Relaxed structures from a DFT study of O on N's site at the threading screw (c-type) dislocation in GaN (P63mc)

They can include metastable forms and reference structures, such as a clean host or a free molecule. Learned potentials proposed many of the starting structures, and made any amorphous part.

The defect in the dipole's cell (Ga336N335O, charge +1), relaxed in r2SCAN:
672
Lattice="17.5781 -19.2567 2.5678 20.6375 19.2567 -2.5087 0 0 10.3674" pbc="T T T"
N 15.392 13.3 -1.385
N 16.968 10.539 -1.336
N 23.314 10.563 -1.305
N 24.902 13.325 -1.29
N 20.141 10.553 -1.243
N 18.557 13.311 -1.186
N 21.73 13.322 -1.159
N 23.306 16.089 -0.986
Ga 13.749 8.712 -0.912
Ga 26.521 8.72 -0.891
N 20.138 16.08 -0.943
Ga 15.35 11.456 -0.794
Ga 15.344 5.962 -0.657
Ga 24.912 5.987 -0.683
Ga 16.941 8.709 -0.681
Ga 23.326 8.727 -0.67
Ga 24.927 11.469 -0.733
Ga 20.134 8.719 -0.598
Ga 18.54 11.46 -0.616
Ga 21.733 11.468 -0.596
Ga 16.948 14.205 -0.566
Ga 18.537 5.969 -0.511
Ga 21.726 5.98 -0.516
Ga 20.136 14.209 -0.456
Ga 23.326 14.216 -0.506
Ga 23.309 3.242 -0.353
Ga 16.948 3.221 -0.33
Ga 20.132 3.229 -0.284
N 4.262 3.238 -0.241
Ga 18.545 16.954 -0.235
Ga 21.719 16.962 -0.219
Ga 12.209 0.479 0.002
Ga 15.38 0.473 -0.017
Ga 18.552 0.473 -0.003
Ga 21.712 0.483 0.003
N 32.799 3.191 0.012
N 7.502 3.23 0.075
Ga 2.64 2.289 0.239
N 9.307 0.324 0.28
Ga 23.37 -2.265 0.372
Ga 5.832 2.285 0.368
Ga 34.462 2.259 0.388
N 28.286 -3.127 0.515
Ga 13.826 -2.286 0.469
N 31.222 5.949 0.474
N 9.05 5.958 0.512
Ga 26.559 -2.236 0.61
Ga 31.231 2.21 0.668
N 29.552 3.181 0.665
N 10.617 8.715 0.702
N 29.656 8.725 0.732
Ga 24.973 -5.014 0.783
N 8.959 -3.156 0.775
N 10.73 3.223 0.824
Ga 32.865 5.002 0.847
N 7.434 -5.932 0.919
Ga 12.245 -5.041 0.896
Ga 10.652 -2.275 0.906
Ga 9.049 2.402 0.883
Ga 7.394 5.043 0.883
N 28.06 5.963 0.927
N 12.217 5.955 0.979
N 13.789 8.709 1.043
Ga 10.65 -7.785 1.135
Ga 26.568 -7.766 1.085
N 26.485 8.731 1.065
Ga 28.158 -4.976 1.197
N 31.438 -3.177 1.163
Ga 8.983 7.793 1.156
N 15.389 11.45 1.159
N 24.902 11.497 1.223
N 5.823 -3.169 1.321
N 26.43 3.238 1.33
Ga 29.701 5.004 1.312
N 15.367 5.932 1.3
N 24.879 5.979 1.271
N 16.96 8.696 1.272
N 23.305 8.731 1.284
N 18.553 11.469 1.337
Ga 9.066 -5.001 1.358
N 13.792 3.151 1.437
Ga 10.58 5.046 1.399
N 18.542 5.941 1.444
N 21.716 5.956 1.437
N 20.133 8.713 1.355
N 21.725 11.484 1.357
N 16.978 14.228 1.388
N 23.313 14.252 1.449
Ga 7.479 -7.782 1.495
Ga 29.739 -7.775 1.453
N 34.556 -3.179 1.526
Ga 12.161 7.803 1.542
Ga 28.114 7.798 1.542
N 20.142 14.238 1.497
Ga 29.834 -2.224 1.59
N 27.698 0.513 1.588
N 16.958 3.174 1.627
N 23.298 3.195 1.602
Ga 31.345 -5.04 1.696
N 7.181 -0.381 1.691
N 20.132 3.186 1.671
Ga 13.753 10.55 1.651
Ga 26.523 10.561 1.714
N 18.554 16.994 1.719
N 21.721 17.002 1.735
Ga 5.879 -5.042 1.787
N 4.184 -0.395 1.815
Ga 28.042 2.335 1.846
Ga 26.503 5.088 1.813
Ga 15.344 7.795 1.842
Ga 24.92 7.822 1.845
Ga 15.367 13.265 1.847
Ga 7.404 -2.277 1.895
N 1.056 -0.412 1.858
N 33.033 -0.386 1.862
N 36.134 -0.417 1.922
N 15.392 0.404 1.94
N 24.864 0.42 1.931
Ga 13.751 5.045 1.872
Ga 16.949 10.535 1.895
Ga 23.331 10.563 1.926
Ga 24.93 13.314 1.938
N 12.237 0.324 1.966
N 18.559 0.423 1.952
N 21.721 0.431 1.959
Ga 18.54 7.798 1.996
Ga 21.732 7.81 1.998
Ga 20.138 10.55 1.988
Ga 18.545 13.29 2.045
O 30.09 -0.373 2.071
Ga 12.22 2.258 2.054
Ga 16.945 5.051 2.096
Ga 23.323 5.068 2.076
Ga 21.735 13.302 2.071
Ga 4.254 -2.286 2.197
Ga 32.958 -2.292 2.163
N 2.636 2.351 2.195
Ga 20.136 5.057 2.158
Ga 23.324 16.053 2.243
N 15.404 -16.031 2.308
N 18.622 -16.022 2.255
N 16.998 -2.334 2.269
N 20.186 -2.327 2.253
N 23.38 -2.327 2.331
Ga 8.785 0.363 2.309
Ga 15.375 2.298 2.315
Ga 24.904 2.323 2.259
N 34.475 2.344 2.349
N 5.819 2.373 2.317
Ga 20.133 16.041 2.286
N 13.821 -2.35 2.422
Ga 18.55 2.305 2.391
Ga 21.728 2.314 2.386
N 17.004 -13.291 2.503
N 20.218 -13.285 2.513
N 18.6 -5.073 2.478
N 21.797 -5.067 2.529
N 18.607 -10.551 2.605
N 17.003 -7.815 2.625
N 20.206 -7.809 2.613
N 15.406 -5.079 2.574
N 26.596 -2.342 2.586
Ga 2.619 0.462 2.598
Ga 5.716 0.472 2.604
N 31.276 2.388 2.638
N 13.787 -13.302 2.653
N 23.43 -13.288 2.698
N 15.398 -10.557 2.681
N 21.815 -10.546 2.685
N 24.993 -5.057 2.738
Ga 13.846 -0.453 2.746
Ga 16.988 -0.452 2.693
Ga 20.149 -0.446 2.694
Ga 23.302 -0.436 2.717
Ga 26.442 -0.433 2.743
Ga 34.579 0.445 2.697
Ga 37.697 0.456 2.672
Ga 17.023 -16.973 2.805
N 13.804 -7.816 2.789
N 23.407 -7.802 2.755
Ga 31.608 0.533 2.751
N 7.435 5.045 2.837
N 32.855 5.079 2.803
N 12.195 -10.547 2.906
N 25.015 -10.545 2.92
N 12.219 -5.078 2.85
N 10.665 -2.363 2.876
N 8.981 2.231 2.852
N 26.597 -7.793 3.04
Ga 18.6 -3.204 2.97
Ga 21.779 -3.194 3.007
Ga 4.21 3.215 2.985
Ga 15.419 -14.23 3.125
Ga 18.61 -14.22 3.062
N 10.607 -7.774 3.093
Ga 15.433 -3.212 3.056
Ga 10.804 -0.5 3.084
N 9.032 7.772 3.115
Ga 21.796 -14.217 3.153
Ga 17.014 -11.473 3.236
Ga 20.201 -11.464 3.241
Ga 17.018 -5.964 3.196
Ga 20.197 -5.954 3.177
N 28.185 -5.057 3.152
Ga 24.965 -3.174 3.179
Ga 32.898 3.205 3.225
Ga 15.424 -8.725 3.336
Ga 18.608 -8.714 3.253
Ga 21.792 -8.706 3.323
Ga 23.377 -5.944 3.31
N 9.012 -4.982 3.321
Ga 12.292 -3.232 3.344
Ga 7.379 3.172 3.294
N 29.641 5.018 3.271
Ga 13.824 -11.481 3.384
Ga 23.384 -11.461 3.406
N 29.781 -7.785 3.41
Ga 13.844 -5.975 3.374
N 10.628 4.98 3.362
Ga 24.97 -8.704 3.541
N 7.436 -7.755 3.453
N 29.873 -2.502 3.505
N 12.202 7.765 3.5
N 28.069 7.787 3.499
Ga 12.235 -8.716 3.565
Ga 26.545 -5.946 3.609
N 31.412 -5.078 3.644
N 13.787 10.541 3.608
Ga 10.647 -11.483 3.678
Ga 10.651 -5.942 3.721
N 5.849 -4.979 3.745
Ga 28.146 -3.228 3.712
Ga 8.98 5.938 3.739
Ga 31.292 5.935 3.699
N 26.489 10.56 3.669
N 27.968 2.28 3.793
N 13.794 4.997 3.83
N 26.456 5.054 3.768
N 15.373 7.774 3.797
N 24.891 7.807 3.799
N 16.964 10.543 3.848
N 15.377 13.311 3.8
Ga 9.063 -8.705 3.898
Ga 28.146 -8.7 3.875
N 7.43 -2.16 3.856
Ga 29.652 3.191 3.872
N 18.549 7.786 3.949
Ga 10.571 8.714 3.929
N 20.138 10.556 3.941
N 23.312 10.565 3.88
N 24.899 13.326 3.894
Ga 29.739 -5.952 4.041
Ga 9.066 -3.167 3.988
Ga 29.773 -0.663 4.03
N 12.249 2.192 4.003
Ga 10.605 3.175 4.048
N 23.298 5.043 4.029
N 21.721 7.799 3.951
Ga 29.703 8.708 3.959
N 18.548 13.317 3.999
N 21.725 13.325 4.026
Ga 7.478 -5.937 4.146
N 32.981 -2.267 4.112
N 16.961 5.018 4.05
N 20.132 5.031 4.111
N 4.26 -2.232 4.152
N 24.865 2.287 4.214
Ga 12.16 5.953 4.207
Ga 28.111 5.96 4.156
N 20.123 16.085 4.241
N 23.299 16.091 4.199
N 15.378 2.252 4.269
N 18.548 2.267 4.345
N 21.716 2.277 4.34
Ga 13.75 8.714 4.272
Ga 26.522 8.72 4.293
Ga 31.373 -3.293 4.404
Ga 15.345 11.463 4.389
Ga 5.893 -3.182 4.549
N 5.847 0.539 4.534
Ga 15.346 5.963 4.528
Ga 24.915 5.99 4.503
Ga 16.94 8.712 4.502
Ga 23.326 8.728 4.515
Ga 24.926 11.47 4.451
N 16.959 -0.489 4.647
N 20.138 -0.483 4.648
N 2.656 0.503 4.55
N 37.692 0.493 4.626
Ga 26.497 3.26 4.554
Ga 20.133 8.721 4.585
Ga 18.536 11.464 4.568
Ga 21.731 11.47 4.588
Ga 16.937 14.212 4.617
N 13.754 -0.5 4.701
N 23.293 -0.479 4.67
N 26.393 -0.466 4.695
N 31.343 0.405 4.682
N 34.52 0.48 4.652
Ga 13.755 3.217 4.666
Ga 18.538 5.97 4.673
Ga 21.727 5.981 4.667
Ga 20.13 14.213 4.728
Ga 23.323 14.218 4.678
N 17.027 -16.915 4.762
Ga 34.526 -3.229 4.75
Ga 28.021 0.51 4.848
Ga 23.316 3.246 4.828
N 18.585 -3.228 4.925
Ga 7.48 -0.406 4.934
N 4.257 3.244 4.943
Ga 16.951 3.221 4.855
Ga 20.135 3.229 4.9
Ga 18.523 16.957 4.95
N 18.614 -14.172 5.016
N 15.378 -3.231 5.012
N 21.79 -3.223 4.964
N 10.427 -0.351 5.04
Ga 21.709 16.963 4.965
N 15.414 -14.177 5.08
N 21.811 -14.167 5.107
N 16.997 -5.968 5.15
N 20.204 -5.965 5.132
N 25.003 -3.216 5.141
Ga 1.068 -0.463 5.09
Ga 4.255 -0.453 5.054
Ga 32.926 -0.513 5.116
N 17.008 -11.442 5.189
N 20.212 -11.437 5.194
N 18.607 -8.704 5.206
Ga 36.108 -0.477 5.158
Ga 12.193 0.486 5.209
Ga 15.376 0.474 5.171
Ga 18.554 0.474 5.182
Ga 21.72 0.485 5.189
Ga 24.86 0.522 5.156
N 32.822 3.207 5.187
N 13.805 -11.446 5.339
N 15.401 -8.707 5.29
N 21.814 -8.704 5.277
N 13.788 -5.965 5.329
N 23.412 -5.961 5.266
N 12.153 -3.204 5.306
N 7.495 3.234 5.258
N 23.417 -11.451 5.361
N 9.241 0.421 5.406
Ga 2.638 2.291 5.423
Ga 15.437 -16.053 5.534
Ga 18.615 -16.046 5.483
N 12.196 -8.709 5.521
N 25.016 -8.711 5.498
Ga 16.997 -2.284 5.498
Ga 20.182 -2.279 5.481
N 10.607 -11.472 5.635
N 26.616 -5.946 5.57
Ga 23.367 -2.262 5.558
Ga 5.824 2.292 5.556
Ga 34.472 2.262 5.57
Ga 17.018 -13.3 5.732
Ga 20.2 -13.292 5.743
N 10.586 -5.941 5.679
Ga 18.603 -5.036 5.707
N 28.244 -3.16 5.675
Ga 13.816 -2.284 5.653
N 9.052 5.957 5.697
N 31.231 5.952 5.658
Ga 18.608 -10.544 5.835
N 28.195 -8.717 5.833
Ga 20.201 -7.787 5.844
Ga 15.42 -5.042 5.805
Ga 21.789 -5.028 5.759
Ga 26.55 -2.24 5.786
Ga 31.27 2.225 5.835
N 29.596 3.189 5.826
Ga 13.837 -13.304 5.879
Ga 23.383 -13.301 5.924
Ga 15.423 -10.55 5.91
Ga 21.794 -10.541 5.915
N 9.019 -8.707 5.854
Ga 17.014 -7.794 5.855
N 10.618 8.716 5.886
N 29.657 8.721 5.916
Ga 13.829 -7.799 6.018
Ga 23.386 -7.781 5.985
N 29.785 -5.94 6
Ga 24.97 -5.012 5.968
N 8.944 -3.151 5.962
N 10.734 3.222 6.021
Ga 32.874 5.007 6.035
Ga 12.237 -10.555 6.133
Ga 24.978 -10.543 6.149
N 7.43 -5.931 6.101
Ga 12.239 -5.034 6.08
Ga 10.63 -2.27 6.119
Ga 9.042 2.401 6.077
Ga 7.393 5.045 6.067
N 28.07 5.952 6.112
N 12.219 5.955 6.163
N 13.79 8.708 6.227
N 26.487 8.724 6.248
Ga 10.649 -7.783 6.319
Ga 26.564 -7.77 6.269
N 31.37 -3.153 6.342
Ga 8.985 7.794 6.34
N 15.391 11.45 6.342
Ga 28.143 -4.983 6.38
N 24.902 11.491 6.406
Ga 9.061 -5.001 6.544
N 5.817 -3.169 6.506
N 26.487 3.171 6.511
Ga 29.715 4.998 6.495
N 15.367 5.929 6.484
N 24.898 5.954 6.457
N 16.962 8.694 6.456
N 20.136 8.709 6.539
N 23.312 8.721 6.468
N 18.555 11.468 6.521
N 21.727 11.481 6.541
Ga 29.736 -7.775 6.636
N 13.793 3.144 6.626
Ga 10.582 5.046 6.59
N 18.545 5.938 6.628
N 21.723 5.95 6.622
N 16.983 14.229 6.57
N 23.315 14.25 6.632
Ga 7.478 -7.782 6.679
N 34.524 -3.167 6.708
Ga 29.725 -2.197 6.736
Ga 12.162 7.803 6.726
Ga 28.115 7.789 6.724
N 20.144 14.238 6.681
N 28.232 0.354 6.849
N 16.962 3.171 6.811
N 23.321 3.184 6.786
Ga 13.755 10.549 6.836
Ga 31.324 -5.025 6.874
N 7.168 -0.38 6.869
N 20.141 3.183 6.856
Ga 26.523 10.555 6.897
N 18.562 16.996 6.902
N 21.726 17.002 6.919
Ga 5.876 -5.041 6.97
N 1.037 -0.41 7.044
N 4.175 -0.393 7.004
Ga 28.119 2.284 7.005
Ga 26.525 5.05 6.991
Ga 15.345 7.793 7.026
Ga 24.928 7.807 7.028
Ga 15.373 13.265 7.029
Ga 7.395 -2.264 7.084
N 32.896 -0.379 7.077
N 36.084 -0.412 7.112
N 15.396 0.399 7.126
N 18.57 0.421 7.137
N 21.753 0.427 7.144
N 24.946 0.416 7.112
Ga 13.751 5.04 7.056
Ga 16.951 10.534 7.078
Ga 23.333 10.556 7.109
Ga 24.93 13.309 7.121
N 29.512 -0.284 7.239
N 12.229 0.296 7.157
Ga 12.226 2.233 7.246
Ga 18.542 7.796 7.18
Ga 21.735 7.805 7.182
Ga 20.14 10.548 7.172
Ga 18.548 13.288 7.228
Ga 32.908 -2.297 7.349
Ga 16.946 5.049 7.28
Ga 20.14 5.054 7.341
Ga 23.331 5.059 7.26
Ga 21.737 13.3 7.254
N 18.622 -16.02 7.439
Ga 4.25 -2.285 7.38
N 20.196 -2.326 7.437
N 2.628 2.351 7.379
Ga 23.327 16.051 7.426
N 15.411 -16.029 7.491
N 17.004 -2.336 7.453
N 23.402 -2.324 7.517
Ga 8.802 0.349 7.501
Ga 15.378 2.293 7.499
Ga 24.929 2.314 7.453
N 34.452 2.343 7.529
N 5.811 2.374 7.505
Ga 20.138 16.041 7.469
N 13.826 -2.361 7.604
Ga 18.556 2.303 7.575
Ga 21.741 2.31 7.569
N 17.007 -13.29 7.687
N 20.218 -13.282 7.697
N 18.605 -5.072 7.661
N 21.804 -5.063 7.713
N 13.793 -13.298 7.837
N 18.609 -10.549 7.788
N 17.006 -7.816 7.808
N 20.209 -7.807 7.797
N 15.411 -5.082 7.758
N 26.641 -2.356 7.759
Ga 2.608 0.463 7.781
Ga 5.72 0.47 7.787
N 31.238 2.403 7.828
N 23.43 -13.285 7.881
N 15.402 -10.557 7.864
N 21.817 -10.544 7.869
N 23.411 -7.798 7.939
N 25.004 -5.048 7.923
Ga 13.839 -0.463 7.926
Ga 16.995 -0.453 7.875
Ga 20.167 -0.445 7.877
Ga 23.349 -0.433 7.9
Ga 26.545 -0.438 7.876
Ga 34.501 0.445 7.878
Ga 31.374 0.53 7.884
Ga 37.668 0.454 7.856
Ga 17.026 -16.973 7.99
N 13.808 -7.822 7.971
N 12.228 -5.096 8.032
N 8.964 2.264 8.04
N 7.425 5.061 8.021
N 32.847 5.067 7.992
N 12.198 -10.548 8.089
N 25.017 -10.542 8.105
N 10.68 -2.424 8.075
Ga 18.611 -14.219 8.246
N 26.602 -7.785 8.226
Ga 15.439 -3.214 8.239
Ga 18.607 -3.203 8.153
Ga 21.793 -3.189 8.191
Ga 4.204 3.216 8.169
Ga 15.422 -14.229 8.31
Ga 21.795 -14.213 8.337
N 10.608 -7.78 8.276
N 28.204 -5.043 8.344
Ga 10.715 -0.542 8.277
N 9.032 7.776 8.298
Ga 17.016 -11.473 8.419
Ga 20.202 -11.462 8.425
Ga 18.611 -8.713 8.437
Ga 17.023 -5.965 8.38
Ga 20.203 -5.952 8.361
Ga 24.996 -3.162 8.369
Ga 32.874 3.187 8.418
Ga 15.428 -8.727 8.52
Ga 21.795 -8.703 8.506
Ga 23.386 -5.938 8.493
N 9.011 -5.001 8.503
Ga 12.306 -3.251 8.535
Ga 7.375 3.186 8.468
N 10.626 4.982 8.549
N 29.628 5.012 8.461
Ga 13.827 -11.479 8.568
Ga 23.385 -11.458 8.59
N 7.435 -7.762 8.636
N 29.785 -7.785 8.593
Ga 13.851 -5.984 8.557
Ga 12.238 -8.718 8.748
Ga 24.974 -8.699 8.725
N 29.937 -2.451 8.692
N 12.202 7.764 8.684
N 28.067 7.787 8.682
Ga 26.556 -5.935 8.794
N 31.418 -5.073 8.825
N 13.789 10.54 8.792
Ga 10.649 -11.482 8.862
Ga 10.656 -5.949 8.903
N 5.849 -4.987 8.928
Ga 28.2 -3.215 8.908
N 26.453 5.042 8.945
Ga 8.977 5.941 8.92
Ga 31.284 5.928 8.883
N 26.489 10.559 8.853
N 7.435 -2.184 9.042
N 27.936 2.239 8.966
N 13.791 4.995 9.013
N 15.373 7.773 8.981
N 24.893 7.804 8.981
Ga 9.063 -8.709 9.081
Ga 28.149 -8.698 9.059
Ga 29.611 3.19 9.077
N 18.55 7.784 9.133
N 21.722 7.796 9.134
Ga 10.572 8.715 9.113
Ga 29.701 8.707 9.143
Ga 29.751 -5.955 9.227
Ga 9.078 -3.187 9.161
N 12.235 2.184 9.192
Ga 10.566 3.158 9.193
N 16.959 5.018 9.234
N 23.296 5.039 9.213
Ga 7.477 -5.945 9.329
N 33.002 -2.266 9.295
N 4.264 -2.236 9.335
Ga 29.706 -0.668 9.326
N 20.131 5.03 9.294
Ga 28.102 5.962 9.34
N 24.855 2.275 9.404
Ga 12.156 5.95 9.39
N 15.374 2.251 9.452
N 18.545 2.267 9.528
N 21.71 2.275 9.522
Ga 31.402 -3.293 9.593
Ga 5.894 -3.192 9.729
N 2.664 0.502 9.733
N 5.877 0.525 9.724
Ga 26.482 3.256 9.745
N 16.961 -0.491 9.83
N 20.134 -0.485 9.829
N 23.278 -0.485 9.848
N 26.328 -0.532 9.805
N 31.301 0.39 9.848
N 34.515 0.487 9.823
N 37.693 0.494 9.807
Ga 13.747 3.215 9.845
N 17.015 -16.916 9.946
Ga 34.538 -3.229 9.937
N 13.769 -0.507 9.884
N 18.587 -3.229 10.108
N 21.792 -3.225 10.147
Ga 7.514 -0.439 10.097
Ga 27.912 0.5 10.091
N 18.61 -14.174 10.2
N 15.385 -3.235 10.195
Ga 4.266 -0.457 10.233
N 15.409 -14.182 10.265
N 21.808 -14.166 10.291
N 16.999 -5.971 10.334
N 20.205 -5.966 10.315
N 25.011 -3.22 10.33
Ga 1.071 -0.462 10.271
Ga 32.916 -0.502 10.269
Ga 36.105 -0.473 10.333
N 10.498 -0.43 10.264
Ga 24.849 0.501 10.338
N 17.007 -11.445 10.373
N 20.211 -11.437 10.378
N 18.607 -8.705 10.39
N 23.414 -5.962 10.449
N 13.803 -11.451 10.523
N 23.414 -11.445 10.544
N 15.402 -8.711 10.474
N 21.813 -8.703 10.46
N 13.793 -5.973 10.514
N 12.175 -3.222 10.497
Ga 15.422 -16.061 10.718
Ga 18.607 -16.048 10.667
N 12.197 -8.712 10.705
N 25.018 -8.706 10.682
Ga 17 -2.285 10.681
Ga 20.183 -2.279 10.664
N 10.605 -11.477 10.819
N 26.627 -5.937 10.754
Ga 17.013 -13.304 10.916
Ga 20.196 -13.293 10.926
N 10.591 -5.945 10.862
Ga 18.604 -5.037 10.891
Ga 21.79 -5.029 10.941
Ga 18.606 -10.545 11.019
N 9.02 -8.709 11.037
N 28.198 -8.714 11.016
Ga 17.014 -7.796 11.039
Ga 20.2 -7.788 11.027
Ga 15.422 -5.044 10.988
Ga 13.83 -13.311 11.063
Ga 23.377 -13.294 11.108
Ga 15.421 -10.554 11.094
Ga 21.792 -10.539 11.098
Ga 13.83 -7.803 11.202
Ga 23.386 -7.781 11.168
N 29.797 -5.938 11.185
Ga 12.235 -10.559 11.317
Ga 24.978 -10.541 11.332
